Relaxed crystal structures

CaRu4Zn2Ge2 (I4/mmm), relaxed in r2SCAN:
{"group": "I4/mmm", "cell": {"a": 4.137, "c": 16.8}, "sites": [["Ca", "2a", 0, 0, 0], ["Ru", "8g", 0, 0.5, 0.1557], ["Zn", "4e", 0, 0, 0.2452], ["Ge", "4e", 0, 0, 0.4231]]}

Ca3Ru6Ga2Ge4 (I4/mmm), relaxed in r2SCAN:
{"group": "I4/mmm", "cell": {"a": 4.232, "c": 30.375}, "sites": [["Ca", "2a", 0, 0, 0], ["Ca", "4e", 0, 0, 0.3339], ["Ru", "8g", 0, 0.5, 0.0823], ["Ru", "4d", 0, 0.5, 0.25], ["Ga", "4e", 0, 0, 0.1236], ["Ge", "4e", 0, 0, 0.2109], ["Ge", "4e", 0, 0, 0.456]]}

Li2CaRh4Ge2 (I4/mmm), relaxed in r2SCAN:
{"group": "I4/mmm", "cell": {"a": 4.202, "c": 15.751}, "sites": [["Ca", "2a", 0, 0, 0], ["Rh", "8g", 0, 0.5, 0.1552], ["Li", "4e", 0, 0, 0.2413], ["Ge", "4e", 0, 0, 0.4174]]}

Ca2Ru4ZnGe3 (I4/mmm), relaxed in r2SCAN:
{"group": "I4/mmm", "cell": {"a": 5.917, "c": 20.478}, "sites": [["Ca", "2a", 0, 0, 0], ["Ca", "2b", 0, 0, 0.5], ["Ca", "4d", 0, 0.5, 0.25], ["Ru", "16m", 0.2481, 0.2481, 0.1234], ["Ge", "8g", 0, 0.5, 0.0642], ["Zn", "4e", 0, 0, 0.1926], ["Ge", "4e", 0, 0, 0.3173]]}

Ca3Ru6Al2Ge4 (I4/mmm), relaxed in r2SCAN:
{"group": "I4/mmm", "cell": {"a": 4.263, "c": 30.208}, "sites": [["Ca", "2a", 0, 0, 0], ["Ca", "4e", 0, 0, 0.3348], ["Ru", "8g", 0, 0.5, 0.0855], ["Ru", "4d", 0, 0.5, 0.25], ["Ge", "4e", 0, 0, 0.1231], ["Ge", "4e", 0, 0, 0.2117], ["Al", "4e", 0, 0, 0.4535]]}
